Relaxed surfaces of Zr4SiN2 (Cmcm)

Miller indices refer to the conventional cell with roughly a = 3.4 Å, b = 10.8 Å, c = 11.4 Å. A slab's termination, or an adsorbate's site, needn't be the most stable one. Unless it was free, the lattice is the bulk crystal's, which may come from another functional.

A (130) slab (20 N, 10 Si and 40 Zr atoms), relaxed in PBEsol:
70
Lattice="7.4423 0 0 0 11.3868 0 0 0 26.5278" pbc="T T F"
Si 6.981 8.54 7.343
Zr 2.129 8.54 7.713
Zr 4.824 6.942 7.939
Zr 4.824 10.138 7.939
N 2.617 6.423 8.115
N 2.617 10.657 8.115
N 5.563 0.708 8.506
N 5.563 4.985 8.506
Zr 0.339 5.78 8.47
Zr 0.339 11.3 8.47
Si 1.238 2.847 8.783
Zr 3.403 1.197 8.861
Zr 6.056 2.847 8.932
Zr 3.403 4.496 8.861
Si 4.679 8.54 10.028
Zr 7.306 8.54 10.067
Zr 2.534 6.93 10.357
Zr 2.534 10.15 10.357
N 0.312 6.395 10.563
N 0.312 10.685 10.563
Zr 5.529 5.699 10.83
Zr 5.529 11.381 10.83
N 3.309 0.73 11.03
N 3.309 4.963 11.03
Zr 1.107 1.264 11.261
Zr 1.107 4.429 11.261
Zr 3.814 2.847 11.468
Si 6.408 2.847 11.558
Si 2.382 8.54 12.494
Zr 4.999 8.54 12.599
Zr 0.229 6.925 12.761
Zr 0.229 10.155 12.761
N 5.458 6.407 13.048
N 5.458 10.673 13.048
Zr 3.232 0 13.264
Zr 3.232 5.693 13.264
N 1.007 0.713 13.479
N 1.007 4.98 13.479
Zr 6.236 1.231 13.767
Zr 6.236 4.462 13.767
Zr 1.466 2.847 13.929
Si 4.083 2.847 14.034
Si 0.057 8.54 14.97
Zr 2.651 8.54 15.06
Zr 5.358 6.958 15.267
Zr 5.358 10.122 15.267
N 3.156 6.424 15.498
N 3.156 10.656 15.498
Zr 0.936 0.005 15.698
Zr 0.936 5.688 15.698
N 6.153 0.702 15.964
N 6.153 4.992 15.964
Zr 3.931 1.237 16.171
Zr 3.931 4.456 16.171
Si 1.786 2.847 16.5
Zr 6.601 2.847 16.461
Zr 0.409 8.54 17.596
Zr 3.062 6.891 17.666
Si 5.227 8.54 17.745
Zr 3.062 10.189 17.666
N 0.902 6.402 18.022
N 0.902 10.679 18.022
Zr 6.126 0.087 18.058
Zr 6.126 5.607 18.058
N 3.848 0.729 18.413
N 3.848 4.964 18.413
Zr 1.641 1.249 18.588
Zr 1.641 4.444 18.588
Zr 4.336 2.847 18.815
Si 6.926 2.847 19.185

A (131) slab (20 N, 10 Si and 40 Zr atoms), relaxed in PBEsol with the first 27 atoms held:
70
Lattice="7.4423 0 0 2.3304 11.6529 0 0 0 26.8645" pbc="T T F"
Zr 2.781 10.074 11.357
N 8.004 10.715 11.748
Zr 5.793 11.164 12.106
Zr 4.882 5.287 12.339
Si 7.031 6.939 12.379
N 2.67 4.73 12.478
Zr 2.207 6.911 12.505
Zr 6.138 1.058 12.629
Zr 7.893 3.985 12.567
N 5.674 3.24 12.657
Si 1.313 1.031 12.755
Zr 3.463 2.682 12.795
Zr 4.882 8.458 13.029
N 2.67 8.907 13.386
Zr 7.893 9.548 13.777
N 5.674 10.189 14.168
Zr 3.463 10.638 14.525
Zr 2.551 4.761 14.759
Si 4.701 6.413 14.799
N 7.782 4.204 14.897
Zr 7.319 6.385 14.925
Zr 3.807 0.532 15.049
Zr 5.563 3.459 14.987
N 3.343 2.713 15.076
Si 6.425 0.505 15.175
Zr 1.132 2.156 15.215
Zr 2.551 7.932 15.448
Si 4.254 8.084 7.382
Zr 2.113 6.401 7.604
Si 6.071 2.307 7.749
N 2.892 4.397 7.747
N 7.363 5.825 7.704
Zr 6.831 7.964 7.732
Zr 3.511 2.404 7.823
Zr 5.112 5.137 7.918
Zr 8.17 3.835 8.058
Zr 2.064 9.48 8.272
N 7.298 9.921 8.572
Zr 5.044 10.495 9.057
N 2.812 11.177 9.324
Zr 5.75 0.056 9.604
Zr 7.237 5.826 9.997
Si 1.95 7.499 9.998
Zr 0.99 1.522 10.099
N 5.032 5.269 10.099
Zr 4.578 7.454 10.053
Zr 2.793 4.532 10.189
Si 3.596 1.52 10.269
N 7.997 3.76 10.252
Zr 5.77 3.18 10.36
Zr 7.234 8.971 10.657
N 5.002 9.439 10.974
N 7.824 8.39 15.797
Zr 5.582 8.99 16.139
N 3.357 9.703 16.598
Zr 8.549 10.168 16.997
Zr 7.726 4.229 17.122
Zr 3.344 2.918 17.255
Zr 1.554 0.039 17.449
N 5.559 3.681 17.364
Zr 5.065 5.838 17.376
Zr 6.339 1.694 17.544
N 1.088 2.206 17.505
Si 2.466 5.799 17.532
Zr 7.717 7.346 17.737
Si 4.123 0.216 17.8
N 5.575 7.868 18.257
Zr 3.295 8.483 18.375
N 8.438 8.966 18.845
Zr 6.439 9.58 19.141

A (001) slab (4 N, 2 Si and 8 Zr atoms), relaxed in PBEsol with the first 5 atoms held:
14
Lattice="3.4003 0 0 1.7002 5.4196 0 0 0 24.7643" pbc="T T F"
Zr 0 0 10.347
N 3.4 3.972 11.056
Zr 1.7 2.535 11.571
Si 3.4 1.184 13.193
Zr 3.4 4.609 13.193
Si 1.7 4.239 7.513
Zr 1.7 0.811 7.648
Zr 3.4 2.919 9.094
N 1.7 1.454 9.657
Zr 1.7 2.577 14.799
N 3.4 3.947 15.379
Zr 3.4 0.041 15.94
N 1.7 1.446 16.782
Zr 3.4 2.78 17.214

A (023) slab (32 N, 16 Si and 64 Zr atoms), relaxed in PBEsol:
112
Lattice="6.8007 0 0 1.7002 19.8496 0 0 0 27.4359" pbc="T T F"
Zr 1.703 16.593 7.869
Zr 3.335 19.356 7.947
Zr 6.867 19.356 7.948
Zr 3.4 2.07 7.971
Zr 6.801 2.116 7.988
Zr 3.4 5.893 8.405
Zr 6.801 5.893 8.408
N 1.701 7.244 8.691
N 5.1 7.246 8.693
N 3.339 17.371 8.935
N 6.863 17.371 8.934
Si 1.708 3.797 9.032
Si 5.092 3.796 9.033
N 3.401 0.339 9.149
Si 1.702 13.97 9.118
N 6.801 0.402 9.207
Zr 3.398 8.762 9.287
Zr 6.802 8.763 9.287
N 1.701 10.347 9.253
N 5.1 10.357 9.266
Si 5.1 13.866 9.252
Zr 3.401 11.817 9.553
Zr 6.801 11.817 9.553
Zr 5.101 18.191 10.051
Zr 1.7 18.317 10.229
Zr 3.428 15.591 10.316
Zr 6.773 15.593 10.311
Zr 1.718 1.158 10.64
Zr 5.082 1.157 10.641
Zr 1.7 6.524 10.917
Zr 5.1 6.526 10.918
Zr 3.401 3.927 11.09
Zr 6.801 3.925 11.083
Zr 1.702 10.245 11.512
Zr 5.099 10.236 11.514
N 3.402 11.733 11.787
N 6.799 11.733 11.784
Si 3.399 8.198 12.05
N 3.401 1.921 12.067
N 6.8 1.918 12.06
Si 6.802 8.199 12.05
Zr 1.7 13.334 12.09
Zr 5.101 13.302 12.124
N 1.699 4.817 12.326
N 5.102 4.818 12.326
Si 3.435 18.412 12.267
Si 6.766 18.412 12.273
N 3.393 14.891 12.411
N 6.81 14.894 12.404
Zr 1.703 16.386 12.814
Zr 5.099 16.357 12.816
Zr 1.698 2.82 13.28
Zr 5.103 2.821 13.281
Zr 6.802 0.167 13.44
Zr 3.399 0.19 13.462
Zr 3.4 5.613 13.719
Zr 6.801 5.612 13.717
Zr 6.802 11.035 13.974
Zr 3.399 11.058 13.996
Zr 1.703 8.404 14.156
Zr 5.098 8.403 14.155
Zr 3.397 14.689 14.622
Zr 6.802 14.717 14.62
N 1.708 16.184 15.024
N 5.091 16.181 15.032
N 1.702 6.408 15.11
N 5.099 6.407 15.11
Si 1.665 12.662 15.169
Si 5.135 12.662 15.163
Zr 3.401 17.74 15.346
Zr 6.8 17.772 15.311
Si 3.399 3.026 15.386
Si 6.802 3.027 15.386
N 3.401 9.307 15.376
N 6.8 9.304 15.369
N 1.699 19.342 15.649
N 5.102 19.342 15.652
Zr 1.699 0.98 15.924
Zr 5.102 0.988 15.922
Zr 6.8 7.297 16.346
Zr 3.4 7.3 16.353
Zr 1.7 4.7 16.519
Zr 5.101 4.699 16.518
Zr 1.682 10.067 16.796
Zr 5.119 10.067 16.795
Zr 1.672 15.484 17.12
Zr 5.128 15.481 17.125
Zr 3.401 12.757 17.207
Zr 6.8 12.883 17.385
Zr 1.7 19.258 17.883
Zr 5.1 19.257 17.883
Zr 3.399 2.461 18.149
Zr 6.803 2.463 18.149
N 1.7 0.878 18.183
N 5.101 0.868 18.17
N 3.4 10.823 18.229
Si 6.802 17.208 18.184
N 6.8 10.886 18.287
Si 3.398 17.104 18.318
Si 1.692 7.427 18.404
Si 5.109 7.429 18.403
N 1.762 13.703 18.501
N 5.038 13.703 18.502
N 1.699 3.981 18.745
N 5.101 3.979 18.743
Zr 3.4 5.332 19.027
Zr 6.801 5.331 19.031
Zr 3.4 9.109 19.448
Zr 6.801 9.154 19.465
Zr 1.765 11.718 19.489
Zr 5.034 11.719 19.488
Zr 3.397 14.481 19.567
